Relaxed structures from a DFT study of a single Cu adatom at a B step (with a triangular microfacet), with Sn in every second site of its edge, of Cu(111)

They can include metastable forms and reference structures, such as a clean host or a free molecule. Learned potentials proposed many of the starting structures, and made any amorphous part.

A clean slab (Cu94Sn2), relaxed in r2SCAN+rVV10 with the first 48 atoms held:
96
Lattice="10.0709 0 0 0 11.8092 0 0 0 24.2" pbc="T T F"
Cu 0 4.294 2
Cu 2.518 4.294 2
Cu 5.035 4.294 2
Cu 7.553 4.294 2
Cu 1.259 6.441 2.38
Cu 3.777 6.441 2.38
Cu 6.294 6.441 2.38
Cu 8.812 6.441 2.38
Cu 0 8.588 2.759
Cu 2.518 8.588 2.759
Cu 5.035 8.588 2.759
Cu 7.553 8.588 2.759
Cu 1.259 10.736 3.139
Cu 3.777 10.736 3.139
Cu 6.294 10.736 3.139
Cu 8.812 10.736 3.139
Cu 0 1.074 3.518
Cu 2.518 1.074 3.518
Cu 5.035 1.074 3.518
Cu 7.553 1.074 3.518
Cu 1.259 3.221 3.898
Cu 3.777 3.221 3.898
Cu 6.294 3.221 3.898
Cu 8.812 3.221 3.898
Cu 0 5.368 4.277
Cu 2.518 5.368 4.277
Cu 5.035 5.368 4.277
Cu 7.553 5.368 4.277
Cu 1.259 7.515 4.657
Cu 3.777 7.515 4.657
Cu 6.294 7.515 4.657
Cu 8.812 7.515 4.657
Cu 0 9.662 5.037
Cu 2.518 9.662 5.037
Cu 5.035 9.662 5.037
Cu 7.553 9.662 5.037
Cu 1.259 0 5.416
Cu 3.777 0 5.416
Cu 6.294 0 5.416
Cu 8.812 0 5.416
Cu 0 2.147 5.796
Cu 2.518 2.147 5.796
Cu 5.035 2.147 5.796
Cu 7.553 2.147 5.796
Cu 1.259 4.294 6.175
Cu 3.777 4.294 6.175
Cu 6.294 4.294 6.175
Cu 8.812 4.294 6.175
Cu 0.001 6.449 6.546
Cu 2.517 6.449 6.546
Cu 5.037 6.449 6.546
Cu 7.552 6.449 6.546
Cu 1.259 8.58 6.928
Cu 3.777 8.581 6.926
Cu 6.294 8.58 6.928
Cu 8.812 8.581 6.926
Cu 2.519 10.719 7.302
Cu 5.034 10.719 7.302
Cu 7.554 10.719 7.302
Cu 10.07 10.719 7.302
Cu 1.259 1.059 7.672
Cu 3.777 1.062 7.673
Cu 6.294 1.059 7.672
Cu 8.812 1.062 7.673
Cu 0 3.215 8.058
Cu 2.518 3.215 8.058
Cu 5.035 3.215 8.058
Cu 7.553 3.215 8.058
Cu 1.259 5.377 8.415
Cu 3.777 5.384 8.427
Cu 6.294 5.377 8.415
Cu 8.812 5.384 8.427
Cu 0.002 7.563 8.848
Cu 2.516 7.563 8.848
Cu 5.037 7.563 8.848
Cu 7.551 7.563 8.848
Cu 1.259 9.682 9.202
Cu 3.777 9.679 9.207
Cu 6.294 9.682 9.202
Cu 8.812 9.679 9.207
Cu -0.001 11.804 9.558
Cu 2.519 11.804 9.558
Cu 5.035 11.804 9.558
Cu 7.554 11.804 9.558
Cu 1.259 2.118 9.923
Cu 3.777 2.121 9.925
Cu 6.294 2.118 9.923
Cu 8.812 2.121 9.925
Cu 0.006 4.235 10.304
Cu 2.512 4.235 10.304
Cu 5.041 4.235 10.304
Cu 7.547 4.235 10.304
Cu 1.259 6.377 10.642
Cu 6.294 6.377 10.642
Sn 3.777 6.528 11.038
Sn 8.812 6.528 11.038

A clean slab (Cu94Sn2), relaxed in PBEsol with the first 48 atoms held:
96
Lattice="10.08 0 0 0 11.8198 0 0 0 24.2218" pbc="T T F"
Cu 0 4.298 2.002
Cu 2.52 4.298 2.002
Cu 5.04 4.298 2.002
Cu 7.56 4.298 2.002
Cu 1.26 6.447 2.382
Cu 3.78 6.447 2.382
Cu 6.3 6.447 2.382
Cu 8.82 6.447 2.382
Cu 0 8.596 2.762
Cu 2.52 8.596 2.762
Cu 5.04 8.596 2.762
Cu 7.56 8.596 2.762
Cu 1.26 10.745 3.142
Cu 3.78 10.745 3.142
Cu 6.3 10.745 3.142
Cu 8.82 10.745 3.142
Cu 0 1.075 3.521
Cu 2.52 1.075 3.521
Cu 5.04 1.075 3.521
Cu 7.56 1.075 3.521
Cu 1.26 3.224 3.901
Cu 3.78 3.224 3.901
Cu 6.3 3.224 3.901
Cu 8.82 3.224 3.901
Cu 0 5.373 4.281
Cu 2.52 5.373 4.281
Cu 5.04 5.373 4.281
Cu 7.56 5.373 4.281
Cu 1.26 7.522 4.661
Cu 3.78 7.522 4.661
Cu 6.3 7.522 4.661
Cu 8.82 7.522 4.661
Cu 0 9.671 5.041
Cu 2.52 9.671 5.041
Cu 5.04 9.671 5.041
Cu 7.56 9.671 5.041
Cu 1.26 0 5.421
Cu 3.78 0 5.421
Cu 6.3 0 5.421
Cu 8.82 0 5.421
Cu 0 2.149 5.801
Cu 2.52 2.149 5.801
Cu 5.04 2.149 5.801
Cu 7.56 2.149 5.801
Cu 1.26 4.298 6.181
Cu 3.78 4.298 6.181
Cu 6.3 4.298 6.181
Cu 8.82 4.298 6.181
Cu 0.001 6.456 6.552
Cu 2.519 6.456 6.552
Cu 5.041 6.456 6.552
Cu 7.559 6.456 6.552
Cu 1.26 8.588 6.934
Cu 3.78 8.588 6.933
Cu 6.3 8.588 6.934
Cu 8.82 8.588 6.933
Cu -0.001 10.73 7.306
Cu 2.521 10.73 7.306
Cu 5.039 10.73 7.306
Cu 7.561 10.73 7.306
Cu 1.26 1.06 7.677
Cu 3.78 1.063 7.678
Cu 6.3 1.06 7.677
Cu 8.82 1.063 7.678
Cu -0.001 3.218 8.063
Cu 2.52 3.218 8.063
Cu 5.04 3.218 8.063
Cu 7.56 3.218 8.063
Cu 1.26 5.381 8.421
Cu 3.78 5.388 8.431
Cu 6.3 5.381 8.421
Cu 8.82 5.388 8.431
Cu 0.003 7.571 8.858
Cu 2.517 7.571 8.858
Cu 5.043 7.571 8.858
Cu 7.557 7.571 8.858
Cu 1.26 9.693 9.207
Cu 3.78 9.69 9.211
Cu 6.3 9.693 9.207
Cu 8.82 9.69 9.211
Cu -0.001 11.816 9.562
Cu 2.521 11.816 9.562
Cu 5.039 11.816 9.562
Cu 7.561 11.816 9.562
Cu 1.26 2.117 9.929
Cu 3.78 2.122 9.931
Cu 6.3 2.117 9.929
Cu 8.82 2.122 9.931
Cu 0.006 4.234 10.31
Cu 2.514 4.234 10.31
Cu 5.046 4.234 10.31
Cu 7.554 4.234 10.31
Cu 1.26 6.373 10.648
Cu 6.3 6.373 10.648
Sn 3.78 6.523 11.033
Sn 8.82 6.523 11.033

A clean slab (Cu94Sn2), relaxed in RPBE with the first 48 atoms held:
96
Lattice="10.3891 0 0 0 12.1823 0 0 0 24.9647" pbc="T T F"
Cu 0 4.43 2.063
Cu 2.597 4.43 2.063
Cu 5.194 4.43 2.063
Cu 7.792 4.43 2.063
Cu 1.299 6.645 2.455
Cu 3.896 6.645 2.455
Cu 6.493 6.645 2.455
Cu 9.091 6.645 2.455
Cu 0 8.86 2.846
Cu 2.597 8.86 2.846
Cu 5.194 8.86 2.846
Cu 7.792 8.86 2.846
Cu 1.299 11.075 3.238
Cu 3.896 11.075 3.238
Cu 6.493 11.075 3.238
Cu 9.091 11.075 3.238
Cu 0 1.107 3.629
Cu 2.597 1.107 3.629
Cu 5.194 1.107 3.629
Cu 7.792 1.107 3.629
Cu 1.299 3.322 4.021
Cu 3.896 3.322 4.021
Cu 6.493 3.322 4.021
Cu 9.091 3.322 4.021
Cu 0 5.537 4.413
Cu 2.597 5.537 4.413
Cu 5.194 5.537 4.413
Cu 7.792 5.537 4.413
Cu 1.299 7.752 4.804
Cu 3.896 7.752 4.804
Cu 6.493 7.752 4.804
Cu 9.091 7.752 4.804
Cu 0 9.967 5.196
Cu 2.597 9.967 5.196
Cu 5.194 9.967 5.196
Cu 7.792 9.967 5.196
Cu 1.299 0 5.587
Cu 3.896 0 5.587
Cu 6.493 0 5.587
Cu 9.091 0 5.587
Cu 0 2.215 5.979
Cu 2.597 2.215 5.979
Cu 5.194 2.215 5.979
Cu 7.792 2.215 5.979
Cu 1.299 4.43 6.37
Cu 3.896 4.43 6.37
Cu 6.493 4.43 6.37
Cu 9.091 4.43 6.37
Cu 0.001 6.652 6.749
Cu 2.596 6.652 6.749
Cu 5.196 6.652 6.749
Cu 7.79 6.652 6.749
Cu 1.299 8.849 7.144
Cu 3.896 8.849 7.142
Cu 6.493 8.849 7.144
Cu 9.091 8.849 7.142
Cu 2.599 11.061 7.524
Cu 5.193 11.061 7.524
Cu 7.793 11.061 7.524
Cu 10.388 11.061 7.524
Cu 1.299 1.094 7.908
Cu 3.896 1.099 7.911
Cu 6.493 1.094 7.908
Cu 9.091 1.099 7.911
Cu 0 3.318 8.307
Cu 2.597 3.318 8.307
Cu 5.194 3.318 8.307
Cu 7.792 3.318 8.307
Cu 1.299 5.55 8.677
Cu 3.896 5.555 8.686
Cu 6.493 5.55 8.677
Cu 9.091 5.555 8.686
Cu 0.002 7.803 9.132
Cu 2.595 7.803 9.132
Cu 5.197 7.803 9.132
Cu 7.79 7.803 9.132
Cu 1.299 9.995 9.476
Cu 3.896 9.991 9.48
Cu 6.493 9.995 9.476
Cu 9.091 9.991 9.48
Cu -0.001 12.18 9.85
Cu 2.598 12.18 9.85
Cu 5.194 12.18 9.85
Cu 7.793 12.18 9.85
Cu 1.299 2.185 10.23
Cu 3.896 2.188 10.233
Cu 6.493 2.185 10.23
Cu 9.091 2.188 10.233
Cu 0.006 4.364 10.625
Cu 2.592 4.364 10.625
Cu 5.2 4.364 10.625
Cu 7.786 4.364 10.625
Cu 1.299 6.564 10.979
Cu 6.493 6.564 10.979
Sn 3.896 6.713 11.368
Sn 9.091 6.713 11.368
